Relaxed structures from a DFT study of N on O's site in amorphous In-Zn oxide (In:Zn = 2:1)

They can include metastable forms and reference structures, such as a clean host or a free molecule. Learned potentials proposed many of the starting structures, and made any amorphous part.

A periodic cell (In48NO95Zn24, charge +1), relaxed in r2SCAN:
168
Lattice="13.0018 0 0 0 13.0018 0 0 0 13.0018" pbc="T T T"
O 6.766 5.255 0.141
O 3.962 3.842 0.186
In 8.807 4.789 0.251
O 4.603 7.447 0.353
Zn 2.356 3.093 0.73
Zn 12.304 3.867 0.67
O 7.775 2.831 0.893
O 2.234 6.091 1.08
In 5.752 3.386 1.276
Zn 0.322 6.629 1.254
O 9.671 12.066 1.306
Zn 6.002 6.5 1.387
In 2.891 8.233 1.431
N 4.85 1.36 1.631
Zn 10.044 10.187 1.634
O 12.106 10.522 1.719
In 7.651 12.625 1.742
In 10.784 0.939 1.832
O 10.836 3.028 1.754
O 0.039 0.753 1.87
O 4.739 9.632 1.956
Zn 4.5 11.521 1.994
O 12.738 5.073 2.11
O 9.284 5.184 2.267
O 5.662 0.309 2.429
O 5.014 5.026 2.548
O 0.95 8.062 2.522
O 6.984 7.577 2.595
O 10.323 8.56 2.618
O 2.929 12.357 2.579
O 2.241 3.124 2.684
O 8.792 1.05 2.817
In 2.949 5.225 2.84
In 8.637 3.128 2.859
Zn 12.639 12.102 2.911
O 3.556 7.346 3.202
In 12.265 9.075 3.24
In 3.353 1.348 3.255
Zn 0.555 2.025 3.264
In 11.172 4.598 3.337
O 6.645 3.139 3.437
In 8.931 7.072 3.415
O 7.776 11.418 3.433
In 5.349 8.433 3.612
O 11.195 0.132 3.791
O 0.391 10.794 4.077
Zn 6.159 1.486 4.23
In 6.018 4.897 4.428
In 2.333 11.657 4.411
O 1.58 0.787 4.476
O 12.635 3.26 4.475
In 1.938 7.891 4.499
O 3.05 9.698 4.508
In 9.244 12.673 4.477
O 9.852 3.312 4.554
O 7.913 5.584 4.675
O 10.64 6.079 4.742
O 2.286 5.674 4.817
O 4.413 1.679 4.986
O 8.69 8.354 5.04
O 12.895 8.33 5.135
O 5.46 6.893 5.157
In 6.572 11.382 5.171
O 7.286 0.44 5.322
O 5.852 9.422 5.439
O 4.515 11.866 5.644
In 0.838 4.492 5.67
In 11.268 2.252 5.778
Zn 11.514 7.196 6.025
O 11.112 10.846 6.022
In 9.233 4.751 6.056
Zn 9.662 9.546 6.1
In 0.103 10.296 6.141
O 9.848 0.823 6.184
In 7.146 7.692 6.189
O 8.375 11.096 6.235
O 5.178 4.482 6.304
In 3.947 9.905 6.386
In 3.991 6.21 6.515
O 2.786 7.967 6.535
O 1.676 11.683 6.474
Zn 4.476 0.615 6.601
In 1.438 0.829 6.575
O 1.655 2.955 6.671
O 12.983 6.005 6.848
O 10.964 3.922 7.051
O 12.406 0.972 7.227
In 7.952 1.127 7.211
O 8.044 6.073 7.325
O 8.076 3.252 7.416
In 10.881 12.382 7.388
O 10.503 8.102 7.452
O 5.989 0.455 7.888
In 1.256 7.35 7.923
O 0.361 9.222 7.874
O 2.993 1.051 8.022
In 6.388 4.738 8.009
O 7.697 8.816 7.976
O 2.655 5.514 8.074
Zn 8.041 10.863 8.142
O 5.268 6.872 8.291
O 4.607 10.188 8.322
In 2.72 3.349 8.402
O 9.012 12.591 8.357
In 12.053 4.998 8.507
O 4.841 3.481 8.912
In 8.935 7.156 8.884
In 11.646 8.988 9.05
O 11.528 11.207 9.008
Zn 5.4 11.86 9.024
Zn 12.539 1.876 9.051
O 0.42 3.614 9.221
In 6.127 8.776 9.387
In 9.034 3.607 9.473
O 10.225 5.413 9.471
In 5.779 1.762 9.565
O 12.714 6.82 9.599
O 2.423 8.068 9.565
O 10.703 2.133 9.697
In 3.716 6.425 9.715
Zn 3.29 9.798 9.75
O 7.85 1.786 9.824
O 7.392 4.819 9.807
O 6.939 10.874 9.761
Zn 9.543 0.587 9.863
In 2.614 0.634 10.131
In 0.203 11.482 10.149
O 0.472 0.6 10.23
O 10.197 8.144 10.306
O 2.317 11.369 10.263
O 4.681 0.109 10.377
O 2.706 2.792 10.467
O 7.479 7.587 10.574
O 12.929 9.44 10.749
O 4.691 8.981 10.876
Zn 1.024 4.031 11.086
O 4.813 5.503 11.126
Zn 4.356 3.599 11.206
O 2.082 5.771 11.207
In 1.1 7.649 11.173
Zn 6.709 5.878 11.256
In 11.178 6.34 11.273
Zn 7.492 11.524 11.524
O 8.966 12.833 11.472
Zn 11.023 2.64 11.621
O 5.744 2.255 11.71
O 9.213 3.384 11.713
O 11.966 4.43 11.798
In 8.886 8.544 11.948
In 7.837 1.738 12.051
O 0.273 11.65 12.343
O 2.552 0.4 12.366
In 2.404 11.224 12.427
O 9.536 6.617 12.541
Zn 10.371 12.044 12.469
In 4.76 0.489 12.596
O 11.286 0.93 12.632
O 7.411 9.876 12.633
O 10.364 10.021 12.575
In 0.413 0.752 12.723
Zn 3.566 5.804 12.663
O 12.562 7.447 12.658
O 0.775 2.845 12.786
O 1.876 9.204 12.842
In 5.404 9.354 12.82
In 12.473 9.652 12.84
O 6.83 12.922 12.845
O 4.419 11.334 12.956

A periodic cell (In48NO95Zn24, charge +1), relaxed in HSE06:
168
Lattice="13.0018 0 0 0 13.0018 0 0 0 13.0018" pbc="T T T"
O 6.774 5.279 0.115
O 3.965 3.845 0.204
In 8.791 4.813 0.248
O 4.603 7.46 0.354
Zn 12.301 3.865 0.677
Zn 2.348 3.111 0.752
O 7.738 2.854 0.894
O 2.25 6.09 1.107
In 5.73 3.368 1.31
Zn 0.335 6.634 1.259
O 9.657 12.057 1.306
Zn 6.008 6.496 1.372
In 2.899 8.231 1.436
N 4.848 1.343 1.648
Zn 10.06 10.173 1.621
O 12.12 10.486 1.69
In 7.649 12.636 1.738
In 10.783 0.939 1.82
O 10.842 3.016 1.773
O 0.044 0.752 1.872
O 4.749 9.627 1.962
Zn 4.472 11.511 2.007
O 12.707 5.087 2.105
O 9.287 5.178 2.258
O 5.662 0.327 2.417
O 0.971 8.062 2.529
O 5.02 5.025 2.565
O 7.006 7.557 2.587
O 10.342 8.559 2.641
O 2.942 12.365 2.646
O 2.253 3.128 2.701
O 8.787 1.07 2.784
In 8.641 3.138 2.846
In 2.967 5.236 2.854
Zn 12.618 12.077 2.874
O 3.571 7.372 3.215
In 12.286 9.066 3.229
In 3.353 1.353 3.276
Zn 0.551 2.022 3.284
In 11.169 4.594 3.341
O 6.66 3.153 3.447
In 8.949 7.071 3.419
O 7.772 11.454 3.438
In 5.389 8.411 3.589
O 11.163 0.083 3.734
O 0.361 10.793 4.073
Zn 6.163 1.489 4.221
In 6.037 4.908 4.431
In 2.279 11.671 4.441
In 9.233 12.711 4.446
O 1.583 0.812 4.5
O 12.629 3.267 4.505
In 1.949 7.89 4.508
O 9.845 3.321 4.554
O 2.982 9.726 4.571
O 7.923 5.59 4.671
O 10.641 6.071 4.741
O 2.274 5.676 4.797
O 4.425 1.667 4.988
O 8.694 8.346 5.038
O 12.906 8.324 5.12
O 5.482 6.897 5.168
In 6.587 11.386 5.174
O 7.299 0.45 5.317
O 5.862 9.423 5.387
In 0.859 4.491 5.673
O 4.552 11.849 5.682
In 11.247 2.298 5.818
In 9.23 4.765 6.05
Zn 11.535 7.187 6.021
O 11.117 10.84 6.048
Zn 9.655 9.554 6.097
In 0.093 10.281 6.136
O 9.865 0.823 6.154
In 7.164 7.688 6.185
O 8.36 11.094 6.25
O 5.201 4.502 6.299
In 3.992 9.884 6.365
In 4.028 6.22 6.541
O 2.807 7.94 6.535
O 1.598 11.724 6.472
Zn 4.485 0.607 6.609
In 1.411 0.85 6.589
O 1.653 2.967 6.693
O 12.998 5.988 6.857
O 10.939 3.957 7.061
O 12.384 1.004 7.233
In 7.964 1.127 7.189
O 8.046 6.066 7.325
O 8.086 3.234 7.426
In 10.892 12.391 7.375
O 10.511 8.095 7.452
O 0.357 9.182 7.847
O 6.012 0.456 7.895
In 1.271 7.335 7.914
O 2.979 1.046 8.017
In 6.402 4.711 8.004
O 7.685 8.801 7.967
O 2.674 5.498 8.071
Zn 8.041 10.884 8.146
O 5.259 6.862 8.312
O 4.611 10.169 8.305
O 9.036 12.624 8.339
In 2.748 3.337 8.396
In 12.046 5.007 8.514
O 4.857 3.448 8.886
In 8.949 7.164 8.866
In 11.657 8.987 9.038
O 11.56 11.204 8.982
Zn 5.394 11.851 9.021
Zn 12.525 1.883 9.072
O 0.391 3.624 9.232
In 6.136 8.774 9.387
In 9.029 3.612 9.493
O 10.222 5.415 9.479
In 5.779 1.744 9.569
O 12.713 6.814 9.603
O 2.423 8.045 9.565
O 10.683 2.145 9.711
In 3.704 6.404 9.713
Zn 3.292 9.78 9.726
O 7.383 4.801 9.796
O 6.944 10.877 9.751
Zn 9.506 0.604 9.873
O 7.833 1.804 9.866
In 2.612 0.635 10.127
In 0.207 11.487 10.143
O 0.483 0.592 10.217
O 2.312 11.355 10.249
O 10.205 8.148 10.289
O 4.667 0.103 10.371
O 2.708 2.791 10.446
O 7.495 7.584 10.545
O 12.938 9.441 10.736
O 4.711 9.014 10.871
Zn 1.014 4.034 11.084
O 4.799 5.492 11.114
Zn 4.348 3.588 11.224
O 2.078 5.78 11.221
Zn 6.698 5.88 11.228
In 1.092 7.644 11.162
In 11.179 6.339 11.272
Zn 7.488 11.522 11.53
O 8.952 12.844 11.485
Zn 11.004 2.645 11.631
O 5.715 2.227 11.707
O 9.197 3.389 11.739
O 11.953 4.435 11.814
In 8.888 8.537 11.922
In 7.807 1.756 12.065
O 0.28 11.648 12.328
O 2.549 0.383 12.354
In 2.403 11.209 12.393
O 9.542 6.625 12.529
Zn 10.353 12.046 12.476
In 4.748 0.482 12.608
O 11.299 0.928 12.642
O 12.573 7.453 12.649
O 7.399 9.849 12.602
O 10.36 10.011 12.565
In 0.42 0.746 12.736
Zn 3.568 5.806 12.666
O 0.779 2.837 12.788
O 1.895 9.203 12.844
In 5.393 9.364 12.819
In 12.468 9.648 12.81
O 6.819 12.926 12.855
O 4.397 11.334 12.972

A periodic cell (In48NO95Zn24, net moment 1 μB), relaxed in r2SCAN:
168
Lattice="13.0018 0 0 0 13.0018 0 0 0 13.0018" pbc="T T T"
O 4.393 11.319 0
O 6.812 12.934 0.036
O 3.903 3.947 0.123
O 6.763 5.242 0.117
In 8.816 4.764 0.252
O 4.606 7.427 0.319
Zn 2.621 2.666 0.727
Zn 12.592 3.884 0.713
O 7.763 2.897 0.943
O 2.217 6.181 1.031
In 5.708 3.433 1.208
Zn 0.302 6.675 1.254
O 9.746 12.138 1.317
N 4.361 1.698 1.365
Zn 5.982 6.483 1.357
In 2.901 8.245 1.439
O 11.035 3.095 1.651
Zn 10.037 10.233 1.697
O 12.094 10.535 1.704
O 0.06 0.729 1.798
In 10.794 1.062 1.783
In 7.739 12.467 1.893
O 4.702 9.543 1.951
Zn 4.534 11.451 2.092
O 12.863 5.121 2.197
O 9.367 5.162 2.223
O 4.962 5.051 2.525
O 0.955 8.102 2.522
O 7.019 7.513 2.57
O 2.965 12.364 2.612
O 2.182 3.116 2.685
O 10.294 8.579 2.665
O 8.777 1.148 2.754
In 2.853 5.185 2.75
Zn 12.608 12.151 2.885
In 8.451 3.268 3.013
O 5.975 12.428 3.037
Zn 0.518 1.999 3.233
O 3.536 7.322 3.219
In 12.256 9.085 3.222
In 3.323 1.358 3.29
O 6.414 2.997 3.343
In 11.211 4.529 3.291
In 8.937 6.968 3.396
In 5.364 8.322 3.587
O 8.474 11.238 3.65
O 11.329 0.43 3.812
Zn 6.085 1.292 4.101
O 0.306 10.832 4.072
In 5.905 4.79 4.421
O 7.92 5.114 4.414
In 2.276 11.661 4.429
In 9.37 12.975 4.448
O 1.554 0.78 4.482
O 9.908 3.208 4.519
O 12.67 3.266 4.477
In 1.906 7.873 4.499
O 2.965 9.705 4.523
O 10.584 6.008 4.699
O 2.323 5.66 4.789
O 4.42 1.642 4.998
O 8.73 8.235 5.042
In 6.529 11.478 4.984
O 12.831 8.311 5.117
O 5.58 6.847 5.182
Zn 9.297 10.018 5.218
O 7.361 0.499 5.275
O 5.853 9.45 5.31
In 0.897 4.473 5.647
O 4.454 11.857 5.677
In 11.34 2.232 5.782
O 10.952 10.892 5.895
In 9.233 4.683 6.015
Zn 11.428 7.161 5.995
In 12.961 10.29 6.116
O 9.863 0.858 6.276
O 5.102 4.437 6.308
In 7.154 7.84 6.268
In 3.977 9.89 6.345
O 8.048 11.026 6.348
In 4.008 6.221 6.489
O 2.799 7.955 6.521
O 1.545 11.672 6.481
Zn 4.452 0.585 6.618
In 1.409 0.801 6.591
O 1.664 2.92 6.671
O 0.016 5.974 6.8
O 10.947 3.897 7.053
In 7.923 1.075 7.222
O 8.004 6.037 7.158
O 12.391 0.942 7.251
O 8.05 3.212 7.442
In 10.834 12.333 7.399
O 10.594 7.602 7.65
O 0.282 9.185 7.822
O 5.976 0.434 7.901
In 1.235 7.341 7.888
O 2.996 1.024 8.016
In 6.406 4.726 7.959
O 2.668 5.49 8.041
O 7.72 8.715 8.104
Zn 8.02 10.776 8.21
O 5.268 6.865 8.28
O 4.641 10.149 8.299
In 2.749 3.336 8.378
O 8.982 12.545 8.392
In 12.042 5.037 8.466
O 4.9 3.474 8.922
In 8.896 6.957 8.925
O 11.509 11.109 8.942
In 11.594 8.846 9.036
Zn 5.427 11.821 9.023
Zn 12.517 1.889 9.057
O 0.404 3.621 9.216
In 9.033 3.562 9.483
O 2.41 8.064 9.524
In 6.118 8.749 9.457
In 5.772 1.723 9.59
O 10.276 5.297 9.568
O 12.745 6.793 9.622
O 10.687 2.091 9.732
O 7.541 5.045 9.695
In 3.699 6.41 9.678
Zn 3.283 9.786 9.692
O 6.927 10.846 9.849
Zn 9.497 0.569 9.894
O 7.83 1.793 9.873
In 2.609 0.592 10.104
In 0.177 11.432 10.087
O 0.458 0.562 10.189
O 2.294 11.338 10.217
O 10.151 8.067 10.347
O 4.689 0.066 10.394
O 2.734 2.757 10.422
O 7.421 7.614 10.703
O 12.888 9.409 10.721
O 4.642 9.009 10.892
Zn 1.062 4.005 11.083
O 4.821 5.491 11.08
Zn 4.354 3.591 11.189
O 2.094 5.779 11.165
In 1.101 7.654 11.164
Zn 6.703 5.874 11.254
In 11.192 6.3 11.309
O 8.899 12.839 11.522
Zn 11.044 2.7 11.642
Zn 7.455 11.518 11.624
O 5.746 2.235 11.731
O 9.195 3.357 11.724
O 12.053 4.415 11.86
In 8.88 8.53 11.989
In 7.828 1.719 12.144
O 2.526 0.346 12.304
O 0.242 11.628 12.287
In 2.391 11.19 12.389
Zn 10.37 12.069 12.467
In 4.749 0.444 12.622
O 11.275 0.944 12.586
Zn 3.535 5.842 12.615
O 9.55 6.598 12.582
O 10.324 10.045 12.599
In 0.395 0.743 12.652
O 12.55 7.462 12.658
O 7.407 9.885 12.738
O 0.957 2.803 12.789
O 1.866 9.188 12.82
In 5.393 9.345 12.828
In 12.432 9.661 12.813

A periodic cell (In48NO95Zn24, net moment 1 μB), relaxed in HSE06:
168
Lattice="13.0018 0 0 0 13.0018 0 0 0 13.0018" pbc="T T T"
O 4.378 11.318 0.008
O 6.808 12.929 0.041
O 3.919 3.924 0.145
O 6.764 5.256 0.099
In 8.798 4.78 0.246
O 4.606 7.432 0.32
Zn 2.508 2.831 0.747
Zn 12.511 3.887 0.693
O 7.732 2.911 0.938
O 2.235 6.161 1.075
In 5.701 3.436 1.243
Zn 5.995 6.489 1.343
Zn 0.323 6.674 1.263
O 9.728 12.12 1.318
N 4.475 1.638 1.438
In 2.91 8.233 1.445
O 11.007 3.071 1.685
Zn 10.056 10.212 1.676
O 12.11 10.504 1.679
O 0.079 0.731 1.791
In 10.799 1.043 1.766
O 4.701 9.535 1.95
In 7.736 12.479 1.896
Zn 4.521 11.445 2.109
O 12.806 5.119 2.162
O 9.358 5.155 2.215
O 4.978 5.055 2.548
O 0.976 8.098 2.533
O 7.031 7.505 2.572
O 8.779 1.153 2.729
O 2.207 3.108 2.688
O 10.319 8.575 2.677
O 2.948 12.334 2.659
In 2.89 5.199 2.788
Zn 12.607 12.127 2.848
In 8.479 3.264 2.987
O 5.982 12.423 3.032
O 3.555 7.344 3.239
In 12.279 9.076 3.212
In 3.318 1.325 3.284
Zn 0.502 1.98 3.266
In 11.207 4.527 3.299
O 6.461 3.034 3.374
In 8.954 6.974 3.397
In 5.39 8.319 3.575
O 11.316 0.385 3.749
O 8.471 11.266 3.661
Zn 6.091 1.323 4.111
O 0.283 10.822 4.069
In 5.947 4.827 4.427
O 7.943 5.171 4.424
In 9.374 12.998 4.421
O 1.557 0.792 4.5
O 9.898 3.223 4.526
O 12.662 3.27 4.511
In 1.919 7.87 4.511
In 2.233 11.658 4.457
O 2.918 9.717 4.587
O 10.596 6.008 4.694
O 2.292 5.66 4.77
O 4.413 1.621 4.981
O 8.742 8.245 5.033
In 6.533 11.495 4.976
O 12.845 8.306 5.106
O 5.596 6.868 5.199
Zn 9.285 10.044 5.215
O 7.375 0.511 5.264
O 5.865 9.459 5.27
In 0.909 4.471 5.667
O 4.478 11.844 5.697
In 11.314 2.286 5.831
O 10.957 10.883 5.925
In 9.234 4.714 6.008
Zn 11.453 7.156 5.995
In 12.95 10.275 6.113
O 9.881 0.855 6.245
O 5.135 4.466 6.3
In 7.182 7.84 6.253
In 4.021 9.878 6.329
O 8.025 11.033 6.346
In 4.056 6.24 6.534
O 2.817 7.927 6.525
O 1.474 11.705 6.477
Zn 4.457 0.579 6.617
In 1.39 0.82 6.599
O 1.673 2.93 6.691
O 0.033 5.962 6.822
O 10.922 3.944 7.06
In 7.934 1.069 7.197
O 8.006 6.036 7.171
O 12.377 0.979 7.254
In 10.854 12.345 7.389
O 8.061 3.19 7.45
O 10.611 7.594 7.656
O 0.281 9.151 7.8
O 5.996 0.436 7.901
In 1.253 7.332 7.885
O 2.983 1.012 8.009
In 6.427 4.688 7.954
O 2.694 5.473 8.047
O 7.711 8.71 8.085
Zn 8.023 10.786 8.201
O 5.258 6.87 8.31
O 4.637 10.134 8.287
In 2.799 3.322 8.361
O 9.006 12.568 8.367
In 12.022 5.061 8.48
O 4.92 3.43 8.884
In 8.906 6.97 8.914
O 11.549 11.114 8.918
In 11.613 8.842 9.03
Zn 5.421 11.814 9.015
Zn 12.508 1.894 9.078
O 0.353 3.639 9.222
In 6.125 8.745 9.446
In 9.026 3.563 9.502
O 2.407 8.044 9.53
In 5.776 1.702 9.591
O 10.255 5.311 9.574
O 12.74 6.797 9.634
O 10.665 2.096 9.736
O 7.523 5.004 9.688
In 3.688 6.396 9.688
Zn 3.288 9.77 9.683
O 6.931 10.847 9.83
Zn 9.46 0.578 9.895
O 7.816 1.805 9.909
In 2.61 0.597 10.105
In 0.189 11.436 10.087
O 0.471 0.555 10.185
O 2.296 11.328 10.219
O 10.16 8.08 10.336
O 4.676 0.06 10.384
O 2.732 2.761 10.393
O 7.444 7.596 10.653
O 12.897 9.413 10.714
O 4.666 9.023 10.884
Zn 1.031 4.025 11.057
O 4.806 5.466 11.063
Zn 4.341 3.571 11.21
O 2.086 5.788 11.187
Zn 6.686 5.868 11.224
In 1.095 7.654 11.164
In 11.182 6.315 11.309
O 8.886 12.844 11.526
Zn 11.018 2.69 11.64
Zn 7.448 11.511 11.622
O 5.719 2.201 11.725
O 9.176 3.355 11.747
O 12.006 4.43 11.853
In 8.874 8.521 11.961
In 7.799 1.725 12.152
O 2.533 0.346 12.306
O 0.258 11.623 12.279
In 2.393 11.182 12.375
Zn 10.345 12.065 12.471
In 4.741 0.436 12.633
O 11.288 0.932 12.594
Zn 3.539 5.828 12.627
O 9.543 6.607 12.572
O 10.32 10.031 12.588
In 0.406 0.733 12.659
O 12.559 7.469 12.656
O 7.387 9.849 12.695
O 0.893 2.805 12.753
O 1.892 9.182 12.82
In 5.372 9.352 12.825
In 12.427 9.657 12.788

A periodic cell (In48NO95Zn24, charge -1), relaxed in r2SCAN:
168
Lattice="13.0018 0 0 0 13.0018 0 0 0 13.0018" pbc="T T T"
O 6.829 12.919 0.031
O 3.902 4.09 0.117
O 6.776 5.27 0.084
In 8.799 4.767 0.251
O 4.612 7.445 0.325
Zn 2.706 2.678 0.721
Zn 12.627 3.884 0.72
O 7.721 2.914 0.947
O 2.197 6.237 1.029
In 5.625 3.377 1.214
Zn 5.978 6.457 1.348
Zn 0.294 6.7 1.264
O 9.756 12.156 1.315
N 4.324 1.66 1.368
In 2.901 8.268 1.45
O 11.043 3.1 1.634
Zn 10.037 10.252 1.716
O 12.094 10.551 1.715
O 0.054 0.744 1.817
In 10.8 1.071 1.795
In 7.74 12.461 1.892
O 4.709 9.542 1.962
Zn 4.52 11.454 2.093
O 12.847 5.141 2.195
O 9.358 5.16 2.221
O 4.975 5.056 2.53
O 0.948 8.13 2.533
O 7.024 7.506 2.554
O 2.899 12.274 2.599
O 8.77 1.149 2.75
O 2.194 3.151 2.729
In 2.862 5.189 2.712
O 10.292 8.585 2.671
Zn 12.625 12.174 2.911
In 8.425 3.268 3.006
O 5.99 12.365 3.055
In 3.347 1.3 3.218
Zn 0.574 2.037 3.222
O 3.536 7.328 3.221
In 12.249 9.102 3.235
In 11.201 4.526 3.28
O 6.402 2.98 3.368
In 8.932 6.965 3.396
In 5.375 8.308 3.579
O 8.514 11.225 3.64
O 11.318 0.446 3.836
Zn 6.056 1.266 4.095
O 0.284 10.838 4.096
In 5.901 4.775 4.419
O 7.917 5.109 4.415
O 1.555 0.771 4.47
O 9.899 3.202 4.503
O 12.665 3.271 4.467
In 1.9 7.866 4.5
O 2.945 9.696 4.55
In 2.268 11.652 4.45
In 9.354 12.978 4.451
O 10.578 6.004 4.696
O 2.333 5.669 4.783
O 4.386 1.583 4.986
O 8.714 8.232 5.041
In 6.519 11.462 4.993
O 12.824 8.308 5.125
O 5.582 6.834 5.171
Zn 9.295 10.012 5.214
O 7.35 0.491 5.276
O 5.85 9.432 5.314
In 0.912 4.466 5.621
O 4.454 11.832 5.7
In 11.34 2.216 5.752
O 10.944 10.882 5.912
In 9.235 4.67 6.01
Zn 11.429 7.149 5.995
In 12.954 10.289 6.132
O 9.851 0.861 6.28
O 5.101 4.429 6.306
In 7.143 7.825 6.276
O 8.046 11.027 6.344
In 3.98 9.866 6.356
In 4.001 6.21 6.465
O 2.797 7.945 6.529
O 1.53 11.679 6.498
Zn 4.45 0.574 6.624
In 1.415 0.811 6.577
O 1.658 2.927 6.681
O 0.018 5.958 6.791
O 10.951 3.883 7.04
O 12.389 0.945 7.239
In 7.91 1.074 7.224
O 8.011 6.031 7.153
O 8.051 3.209 7.441
In 10.833 12.341 7.399
O 10.596 7.602 7.647
O 0.284 9.175 7.825
O 5.971 0.437 7.916
In 1.231 7.327 7.887
O 2.994 1.024 8.019
In 6.406 4.724 7.957
O 2.672 5.488 8.032
O 7.732 8.719 8.097
O 5.282 6.886 8.236
Zn 8.025 10.777 8.207
O 4.652 10.149 8.306
In 2.763 3.334 8.381
O 8.98 12.547 8.394
In 12.051 5.018 8.459
O 4.91 3.464 8.896
In 8.903 6.952 8.924
O 11.513 11.108 8.934
Zn 12.521 1.888 9.05
In 11.598 8.844 9.036
Zn 5.428 11.825 9.042
O 0.412 3.616 9.227
In 9.034 3.557 9.488
O 2.405 8.074 9.515
In 6.13 8.755 9.451
In 5.755 1.727 9.617
O 10.289 5.288 9.565
In 3.707 6.435 9.648
O 12.747 6.79 9.612
O 10.69 2.094 9.732
O 7.56 5.056 9.681
Zn 3.292 9.788 9.696
Zn 9.493 0.576 9.895
O 7.823 1.795 9.881
O 6.938 10.848 9.85
In 2.616 0.588 10.109
In 0.174 11.439 10.091
O 0.465 0.562 10.167
O 2.29 11.327 10.213
O 10.162 8.061 10.348
O 4.692 0.058 10.417
O 2.757 2.759 10.425
O 7.443 7.624 10.685
O 12.885 9.412 10.722
O 4.651 8.996 10.886
O 4.846 5.516 11.008
Zn 1.09 4 11.096
O 2.096 5.794 11.144
Zn 4.348 3.63 11.241
Zn 6.711 5.889 11.238
In 1.099 7.659 11.163
In 11.202 6.29 11.309
O 8.918 12.842 11.524
Zn 7.468 11.521 11.628
O 5.737 2.243 11.742
Zn 11.052 2.702 11.651
O 9.198 3.35 11.734
O 12.068 4.411 11.864
In 8.893 8.527 11.992
In 7.814 1.723 12.157
O 2.506 0.311 12.285
O 0.22 11.636 12.285
In 2.385 11.184 12.389
Zn 10.393 12.082 12.471
O 11.299 0.953 12.591
Zn 3.535 5.911 12.586
O 9.563 6.595 12.582
O 10.324 10.049 12.609
In 4.739 0.443 12.692
In 0.419 0.757 12.679
O 12.543 7.47 12.655
O 7.415 9.879 12.734
O 0.999 2.813 12.807
O 1.854 9.191 12.821
In 5.399 9.348 12.829
In 12.431 9.668 12.82
O 4.391 11.294 12.998
